Relaxed crystal structures

Ti3GeO8 (P2/m), relaxed in PBE0:
{"group": "P2/m", "cell": {"a": 9.095, "b": 2.919, "c": 4.542, "beta": 90.25}, "sites": [["Ge", "1a", 0, 0, 0], ["Ti", "1d", 0.5, 0, 0], ["Ti", "2n", 0.2451, 0.5, 0.5012], ["O", "2m", 0.1467, 0, 0.2986], ["O", "2m", 0.657, 0, 0.3068], ["O", "2n", 0.4027, 0.5, 0.1966], ["O", "2n", 0.9051, 0.5, 0.1887]]}
